Relaxed structures: amorphous Ta33W31Ba19Ti17 oxide

A learned potential made each cell by melting and quenching, and DFT then relaxed it at 0 K.

A cell of the glass, with its volume free (Ba6O68Ta10Ti5W9), relaxed in r2SCAN+rVV10:
98
Lattice="11.3832 0 0 0 11.3832 0 0 0 11.3832" pbc="T T T"
Ta 4.201 4.063 0.038
O 6.832 10.389 0.006
O 9.891 3.643 0.065
O 10.462 0.863 0.168
O 4.29 0.262 0.367
Ti 6.009 0.976 0.373
O 2.75 2.695 0.393
O 5.148 7.793 0.356
O 7.931 1.389 0.461
O 5.45 2.711 0.482
O 11.212 8.936 0.893
Ta 2.642 0.895 0.974
O 2.52 8.135 0.964
O 8.046 7.809 1.072
W 6.428 7.437 1.618
Ba 9.021 10.447 1.726
O 3.946 4.776 1.833
O 1.171 5.36 1.881
Ta 2.654 6.392 1.927
O 2.106 10.565 1.915
O 6.435 5.734 2.118
W 0.936 9.221 2.217
O 6.347 0.513 2.302
O 1.473 1.687 2.58
O 3.774 0.994 2.757
O 9.056 1.768 2.775
O 6.144 8.491 3.036
O 6.283 3.201 3.158
O 1.549 7.71 3.184
O 11.199 9.999 3.314
Ba 11.04 3.874 3.355
O 4.114 6.695 3.358
Ti 5.094 4.788 3.508
W 7.703 2.27 3.785
Ta 5.289 0.43 3.888
W 2.404 1.447 4.181
O 3.738 4.008 4.381
Ti 4.697 8.209 4.435
O 4.878 10.153 4.475
O 7.023 0.909 4.812
O 8.39 6.762 4.815
O 8.57 3.292 4.907
O 6.067 5.316 4.909
O 8.805 9.572 4.909
O 1.774 11.373 4.862
O 1.538 2.813 5.03
O 11.019 7.707 4.987
O 4.115 1.44 5.051
O 1.747 5.785 5.111
O 3.041 8.517 5.19
Ti 1.474 7.551 5.355
W 9.361 8.092 5.661
Ti 2.556 4.376 5.828
O 10.581 4.749 5.767
O 5.662 7.777 5.806
Ta 6.999 6.311 6.279
O 10.821 2.084 6.636
Ta 9.595 3.736 6.876
O 3.784 5.077 6.908
Ba 9.341 11.284 6.948
O 8.027 4.879 7.002
O 8.169 7.673 7.09
O 1.338 7.994 7.13
Ba 3.351 10.386 7.148
O 5.529 0.796 7.233
O 2.617 1.456 7.248
O 10.305 8.857 7.201
O 7.998 2.109 7.296
O 1.459 3.859 7.403
W 1.035 2.088 7.67
O 0.546 0.115 8.045
O 6.112 6.193 7.996
O 5.563 3.432 8.107
W 6.445 1.889 8.236
O 7.235 10.434 8.461
O 10.179 4.14 8.558
Ta 4.618 5.172 8.624
Ta 0.155 8.424 8.661
O 3.686 6.796 9.076
O 9.728 1.206 9.259
O 10.883 6.906 9.335
O 0.814 2.191 9.474
O 4.602 9.327 9.624
O 7.812 2.968 9.733
O 3.363 4.046 9.656
Ba 8.281 5.689 9.681
O 1.872 8.65 9.702
O 10.746 9.865 9.722
O 6.072 1.033 9.839
W 6.458 9.605 9.806
O 7.253 8.074 9.85
Ta 0.014 0.248 9.969
Ba 0.792 4.722 10.236
O 5.544 5.05 10.441
Ta 3.396 7.927 10.546
W 9.101 2.203 10.74
O 1.665 0.125 10.904
O 3.043 6.044 11.365

A cell of the glass, with its volume free (Ba6O71Ta10Ti5W10), relaxed in r2SCAN+rVV10:
102
Lattice="11.608 0 0 0 11.608 0 0 0 11.608" pbc="T T T"
O 4.833 6.957 0.254
Ba 9.205 11.063 0.256
W 9.636 4.868 0.411
O 10.005 8.595 0.434
Ta 5.142 0.243 0.476
O 10.939 3.521 0.539
Ba 6.161 4.284 0.55
O 6.91 0.351 0.633
O 0.672 1.254 0.643
O 8.201 6.386 0.621
O 0.493 10.256 0.77
O 3.043 0.028 0.855
W 3.845 8.225 0.95
O 4.989 9.747 1.214
O 4.91 2.125 1.405
O 2.196 7.617 1.624
W 1.51 11.329 1.698
O 8.641 4.058 1.814
O 9.697 1.205 2.044
Ta 11.207 2.116 2.034
O 10.396 5.814 2.075
O 5.146 5.701 2.506
O 5.03 0.107 2.698
O 2.144 10.046 2.91
O 4.222 8.217 2.998
O 0.789 0.868 3.086
Ti 5.228 9.882 3.2
W 4.861 1.946 3.257
O 11.103 3.482 3.368
O 6.253 3.111 3.453
Ta 9.689 4.843 3.492
Ti 2.033 8.177 3.506
O 3.277 2.632 3.554
O 6.827 9.429 3.771
O 7.816 5.469 3.976
W 4.586 6.277 4.044
O 2.785 6.376 4.028
O 0.404 8.189 4.24
O 8.798 3.303 4.733
O 4.604 10.089 4.905
O 5.142 1.305 5.013
Ta 6.972 4.2 5.025
O 5.041 4.793 5.018
O 5.713 7.393 4.975
O 10.341 5.618 5.082
O 2.54 8.604 5.35
Ba 1.692 2.102 5.611
Ti 6.511 8.98 5.616
O 6.999 10.997 5.978
Ti 0.613 8.555 6.08
O 7.149 2.359 6.24
O 11.002 3.251 6.273
Ti 9.294 2.613 6.387
O 1.189 5.341 6.356
O 2.097 11.184 6.391
O 8.021 8.386 6.484
Ta 3.568 9.79 6.535
W 6.167 0.81 6.596
O 7.219 4.937 6.697
O 10.831 9.661 6.665
O 9.418 0.818 6.782
Ta 10.752 5.156 6.949
O 4.474 0.028 7.001
O 11.249 7.263 6.959
O 5.235 8.918 7.04
O 3.824 4.987 7.406
O 9.229 6.265 7.643
Ta 9.596 8.284 7.568
O 1.743 9.013 7.581
O 0.221 0.719 7.669
O 9.238 3.856 7.781
O 4.677 2.34 7.883
W 2.024 5.102 7.968
W 10.161 11.479 8.212
O 2.088 3.342 8.319
O 8.947 10.129 8.279
Ta 1.553 10.941 8.252
O 6.42 0.565 8.404
O 0.089 4.946 8.593
Ta 7.776 5.112 8.643
O 5.881 5.696 8.608
O 3.465 10.209 8.553
W 4.937 3.998 8.65
Ta 4.49 0.372 9.107
O 6.697 3.498 9.124
O 2.479 0.695 9.223
O 2.246 6.383 9.179
O 11.554 10.446 9.236
O 9.872 8.138 9.421
Ba 5.413 8.174 9.504
O 9.743 0.893 9.57
O 7.807 6.703 9.664
Ba 0.415 2.482 9.944
O 4.15 4.133 10.186
O 5.114 10.738 10.404
O 8.644 4.356 10.539
O 4.707 1.509 10.604
Ba 0.695 8.001 10.729
O 10.481 6.17 11.069
W 8.794 7.707 11.086
O 3.143 8.904 11.09
O 7.555 8.968 11.051

A cell of the glass, with its volume free (Ba5O69Ta10Ti6W9), relaxed in r2SCAN+rVV10:
99
Lattice="11.7639 0 0 0 11.7639 0 0 0 11.7639" pbc="T T T"
O 1.844 4.213 0.141
O 1.222 7.133 0.088
O 4.11 1.004 0.34
O 4.521 4.552 0.255
Ti 3.128 5.761 0.345
O 4.215 7.292 0.273
O 2.53 9.669 0.329
Ti 0.263 3.037 0.407
Ta 8.037 6.321 0.767
O 6.885 7.846 1.09
O 11.32 4.918 1.242
O 9.861 6.947 1.309
W 1.472 8.665 1.295
O 0.035 9.634 1.413
O 0.725 1.743 1.517
O 5.209 2.583 1.865
O 7.727 5.069 1.958
O 2.755 5.807 2.099
O 5.546 11.075 2.204
Ta 4.491 0.77 2.314
O 0.458 7.2 2.509
Ba 9.59 10.755 2.512
O 2.711 0.286 2.607
Ti 10.81 5.92 2.851
O 2.438 8.495 2.861
Ba 5.116 8.551 2.933
Ta 1.027 0.978 3.332
O 10.769 1.957 3.401
Ti 1.86 6.563 3.53
O 7.878 0.736 3.594
O 0.535 5.103 3.749
Ba 7.205 3.366 3.776
O 9.885 4.595 3.768
O 0.009 11.333 3.793
O 7.164 9.891 3.917
O 10.203 7.469 3.979
O 5.251 1.144 4.086
O 1.266 2.627 4.273
O 6.413 6.473 4.309
Ta 11.253 3.38 4.45
O 3.663 6.621 4.389
W 6.613 11.515 4.413
O 4.719 10.52 4.971
O 2.251 0.433 5.093
O 9.553 9.875 5.099
O 5.137 4.158 5.226
W 5.065 5.907 5.278
O 1.36 6.943 5.451
W 10.116 8.276 5.575
W 3.307 11.089 5.957
O 10.448 2.485 6.089
O 8.186 4.707 6.064
O 7.13 11.703 6.089
O 0.383 4.084 6.194
O 10.703 6.332 6.316
O 2.295 9.634 6.337
O 8.642 7.647 6.454
O 11.459 8.905 6.674
Ta 1.017 5.785 6.829
O 5.218 6.65 6.926
Ba 9.634 11.74 6.862
O 2.871 5.468 7.135
W 9.052 5.783 7.101
O 3.818 0.011 7.478
O 0.672 1.223 7.462
W 11.631 2.738 7.6
Ta 1.37 8.736 7.83
O 10.115 4.69 8.153
O 0.664 6.952 8.268
O 1.123 3.872 8.415
O 7.92 6.253 8.444
O 3.087 8.019 8.389
Ta 3.975 6.295 8.524
O 5.206 4.7 8.77
O 9.468 10.013 8.786
O 10.401 2.334 8.904
O 1.092 9.942 9.092
Ti 6.715 5.244 9.482
O 5.466 7.153 9.461
O 7.942 3.832 9.614
O 2.925 5.559 9.997
Ti 2.076 3.692 10.112
Ta 9.747 3.882 10.072
Ba 3.233 11.274 10.121
O 3.617 2.73 10.23
W 9.335 9.202 10.341
O 11.531 4.927 10.371
O 7.77 8.335 10.467
O 0.909 2.35 10.606
O 10.641 7.934 10.589
O 5.244 9.698 10.899
O 6.35 2.497 11.057
O 9.296 5.58 11.083
Ta 5.773 8.024 11.149
O 6.698 5.852 11.21
O 10.183 2.89 11.587
Ta 11.198 6.289 11.609
O 9.374 10.383 11.621
W 4.816 2.74 11.753

A cell of the glass, with its volume free (Ba6O71Ta10Ti5W10), relaxed in r2SCAN+rVV10:
102
Lattice="12.101 0 0 0 12.101 0 0 0 12.101" pbc="T T T"
O 6.639 8.684 0.124
O 9.479 4.387 0.321
O 4.197 4.877 0.358
Ta 8.062 2.815 0.608
O 2.172 3.199 0.897
O 6.933 1.427 1.105
O 6.976 4.305 1.107
O 2.002 5.988 1.319
Ba 0.942 9.958 1.266
O 11.522 0.349 1.539
O 11.927 4.153 1.748
W 5.905 8.447 1.715
O 4.881 2.824 1.846
O 9.38 2.503 1.925
Ta 5.256 4.685 1.926
O 5.531 6.669 1.881
Ta 10.12 4.567 2.094
O 9.735 6.344 2.14
O 4.476 9.488 2.06
Ta 1.701 4.263 2.397
Ti 5.791 1.458 2.645
O 4.938 12.012 2.802
O 7.18 8.67 2.895
O 0.61 7.973 2.981
O 3.523 4.695 3.099
Ta 11.13 0.244 3.299
O 11.597 10.511 3.499
O 1.606 2.785 3.597
O 2.258 10.498 3.597
O 7.157 2.058 3.711
Ti 4.011 10.675 3.72
O 9.239 4.219 3.816
O 0.79 5.401 3.774
O 9.316 0.331 3.857
O 5.84 4.823 3.852
O 11.097 2.138 4.101
Ta 8.974 2.292 4.241
O 4.535 2.292 4.405
O 0.633 0.346 4.521
Ba 8.183 6.62 4.466
W 0.421 7.055 4.458
O 4.774 9.256 4.729
W 4.438 3.966 4.849
O 10.83 7.034 4.877
Ta 0.829 2.18 5.214
Ta 0.707 10.509 5.177
O 4.211 11.597 5.405
O 1.109 8.609 5.513
O 2.81 4.268 5.634
O 6.975 10.831 5.824
O 8.82 2.193 6.007
O 1.459 6.385 6.071
O 2.245 1.561 6.225
O 11.33 10.498 6.183
O 0.299 3.755 6.313
W 5.466 10.064 6.269
O 5.33 4.1 6.405
O 1.924 11.053 6.554
Ba 9.203 11.713 6.645
O 11.628 1.398 6.74
Ti 3.262 0.076 7.013
O 8.022 6.06 6.991
O 5.982 8.608 7.132
Ta 1.673 4.854 7.295
Ti 1.497 7.932 7.374
O 4.394 1.872 7.73
O 4.687 10.939 7.732
O 3.027 8.375 7.858
W 11.566 2.605 8.087
O 9.991 3.521 8.149
O 3.325 4.419 8.074
O 6.782 3.078 8.291
W 4.907 3.444 8.314
O 1.206 6.316 8.472
W 7.338 6.015 8.617
O 0.132 8.637 8.567
O 8.606 0.967 8.663
O 0.783 3.708 8.698
O 5.62 5.504 8.652
O 2.665 0.164 8.868
Ta 8.44 2.691 9.028
O 11.378 1.559 9.465
O 7.49 7.558 9.49
Ba 5.022 8.88 9.616
O 8.227 4.865 9.682
O 10.861 6.255 9.898
W 12.013 7.564 10.032
O 4.737 3.292 10.101
O 2.086 2.184 10.508
O 2.524 4.823 10.629
W 2.83 0.136 10.685
O 8.469 2.395 10.917
O 3.65 10.693 10.921
O 1.394 7.27 11.104
O 11.148 8.581 11.194
Ti 3.319 2.962 11.449
O 4.036 7.37 11.511
O 1.306 11.918 11.554
O 4.006 1.207 11.68
Ba 8.909 6.911 11.712
W 2.811 6.13 11.785
Ba 11.972 2.17 11.927

A cell of the glass, with its volume free (Ba6O68Ta10Ti5W9), relaxed in r2SCAN+rVV10:
98
Lattice="11.4994 0 0 0 11.4994 0 0 0 11.4994" pbc="T T T"
O 4.016 9.891 0.246
W 10.3 9.925 0.153
O 7.983 1.633 0.332
O 11.028 2.219 0.299
O 9.211 6.595 0.684
O 6.596 10.754 0.704
O 11.251 8.609 0.787
Ta 9.306 3.023 1.112
O 2.812 1.196 1.507
W 3.777 2.69 1.47
O 5.745 7.975 1.461
Ti 7.952 0.43 1.602
O 9.384 10.575 1.574
O 7.763 4.113 1.658
O 10.394 4.306 2.044
O 5.419 2.306 2.053
O 5.626 5.307 2.084
O 3.102 6.966 2.126
Ta 9.991 6.212 2.242
O 9.333 1.549 2.404
O 0.419 6.515 2.434
Ba 0.288 0.668 2.622
O 3.02 3.782 2.724
Ba 4.485 10.55 2.73
Ta 4.968 7.003 2.753
O 6.794 0.446 3.076
O 9.552 8.024 3.07
Ta 7.05 4.738 3.344
O 8.723 5.623 3.575
Ta 1.915 6.494 3.62
O 7.619 3.042 4.018
Ta 6.113 1.879 4.14
O 6.357 6.511 4.184
O 4.798 8.403 4.153
O 4.212 1.31 4.294
O 5.333 3.81 4.32
O 11.049 9.714 4.317
O 3.745 5.958 4.359
O 1.729 8.081 4.51
O 7.416 9.022 4.485
Ti 3.472 4.159 4.565
O 1.506 4.951 4.599
W 9.287 8.956 4.611
O 2.178 10.935 4.556
O 1.142 1.917 4.66
Ti 2.632 1.323 5.323
Ta 1.119 9.662 5.483
Ta 6.089 8.029 5.575
O 9.087 10.639 5.613
O 6.749 1.048 5.674
O 9.52 7.756 5.83
O 3.131 3.062 5.981
Ba 11.205 3.802 6.025
O 5.133 10.081 6.032
O 8.668 4.431 6.223
O 9.828 1.618 6.505
O 0.129 10.99 6.526
O 6.915 6.538 6.577
O 0.349 8.207 6.747
O 2.573 9.463 6.841
Ti 6.739 11.116 6.783
O 4.587 7.59 6.86
W 9.941 0.005 7.147
O 2.931 0.591 7.126
O 7.076 9.111 7.066
O 6.226 3.661 7.292
W 7.429 4.943 7.339
W 3.905 10.559 7.406
O 5.457 0.273 7.811
O 3.146 5.181 7.933
O 9.875 9.525 7.877
O 10.726 5.885 7.99
W 10.656 7.786 8.04
O 8.155 11.261 8.017
W 4.246 6.498 8.298
O 8.787 7.561 8.723
Ti 8.071 9.218 8.68
O 10.644 0.455 8.827
Ba 4.114 2.596 8.755
O 8.349 4.996 8.908
O 5.758 5.751 8.896
O 11.13 3.108 8.989
O 4.023 10.067 9.085
O 0.049 8.125 9.491
Ta 10.31 4.693 9.592
O 3.612 7.38 9.672
O 6.516 9.388 9.767
O 1.851 1.571 9.87
Ta 0.105 1.52 10.118
O 5.111 0.673 10.441
O 9.094 9.632 10.403
O 0.014 5.443 10.672
W 5.405 10.495 10.833
O 9.178 3.932 10.916
O 11.493 11.206 11.221
Ba 6.942 6.009 11.262
O 3.829 3.472 11.391
Ba 1.716 7.184 11.37

A cell of the glass, with its volume free (Ba6O71Ta10Ti5W10), relaxed in r2SCAN+rVV10:
102
Lattice="11.6759 0 0 0 11.6759 0 0 0 11.6759" pbc="T T T"
O 11.358 7.538 0.006
O 0.58 0.315 0.383
O 5.159 6.171 0.542
O 8.36 0.017 0.563
W 4.126 8.005 0.811
O 2.322 8.083 0.782
O 0.322 5.234 0.879
Ti 9.648 1.524 0.981
Ta 1.878 4.185 1.003
O 4.696 9.625 0.986
Ta 7.772 4.256 1.317
O 9.53 5.237 1.26
O 9.329 9.018 1.339
O 11.002 2.748 1.395
O 1.964 2.27 1.498
O 5.903 3.814 1.704
O 8.351 2.538 1.786
Ba 0.243 9.431 1.973
O 10.474 0.403 2.198
O 3.384 4.635 2.187
Ta 0.387 1.479 2.486
Ta 5.291 5.466 2.463
O 7.174 5.784 2.542
O 4.475 7.309 2.505
Ti 11.014 5.115 2.618
O 1.148 4.357 3.026
O 11.121 6.732 3.046
O 1.413 11.649 3.036
O 6.484 9.444 3.369
Ba 8.683 7.686 3.578
O 10.024 4.241 4.011
O 1.906 9.437 4.025
O 11.626 2.192 4.128
Ta 2.724 4.804 4.156
O 4.626 5.108 4.213
O 10.387 9.784 4.183
O 2.235 6.524 4.621
Ta 1.836 11.241 4.906
O 3.059 1.018 4.956
O 9.603 1.012 5.036
O 4.449 8.464 4.997
W 6.077 9.36 5.065
W 10.045 2.842 5.227
O 7.986 10.495 5.258
O 5.782 2.293 5.437
Ta 2.58 8.301 5.421
W 9.725 10.868 5.414
O 2.758 3.6 5.577
O 8.334 3.128 5.838
O 9.797 7.074 5.757
O 7.081 8.12 5.787
O 0.24 11.459 5.774
O 6.555 5.167 6.003
Ti 4.057 2.133 6.08
O 5.5 10.8 6.096
O 0.653 8.451 6.153
O 2.795 10.182 6.255
O 11.031 3.175 6.596
W 6.54 3.595 6.64
W 11.156 7.234 6.852
O 0.324 5.699 7.04
O 2.838 7.553 7.147
O 9.918 10.227 7.06
O 4.847 3.501 7.354
O 3.832 0.973 7.469
Ta 4.516 10.86 7.821
O 8.353 6.28 7.925
O 5.128 8.8 7.946
O 9.31 1.359 8.095
O 7.488 3.648 8.32
Ba 1.588 3.961 8.302
Ba 7.947 8.943 8.304
O 10.617 7.918 8.398
Ba 0.401 10.327 8.514
Ta 3.605 8.067 8.784
O 3.133 9.996 8.892
O 3.503 6 9.007
O 5.791 11.231 9.011
O 1.097 1.119 9.386
W 8.802 2.315 9.439
W 8.055 5.38 9.364
O 9.54 4.158 9.54
O 6.265 5.8 9.563
O 1.729 8.058 9.675
O 7.323 1.621 10.042
O 0.188 5.705 10.095
O 9.951 10.099 10.359
O 4.427 3.629 10.547
Ta 4.561 5.382 10.459
O 8.895 6.575 10.518
O 4.385 7.806 10.62
O 9.923 1.773 10.802
Ti 1.324 6.933 10.942
O 7.265 9.396 10.944
O 1.577 3.261 10.951
O 3.238 0.672 11.077
W 1.641 1.363 11.052
O 7.583 4.266 11.201
Ti 10.517 6.007 11.297
Ba 5.697 0.321 11.5
O 2.679 5.58 11.499
W 8.755 10.013 11.657
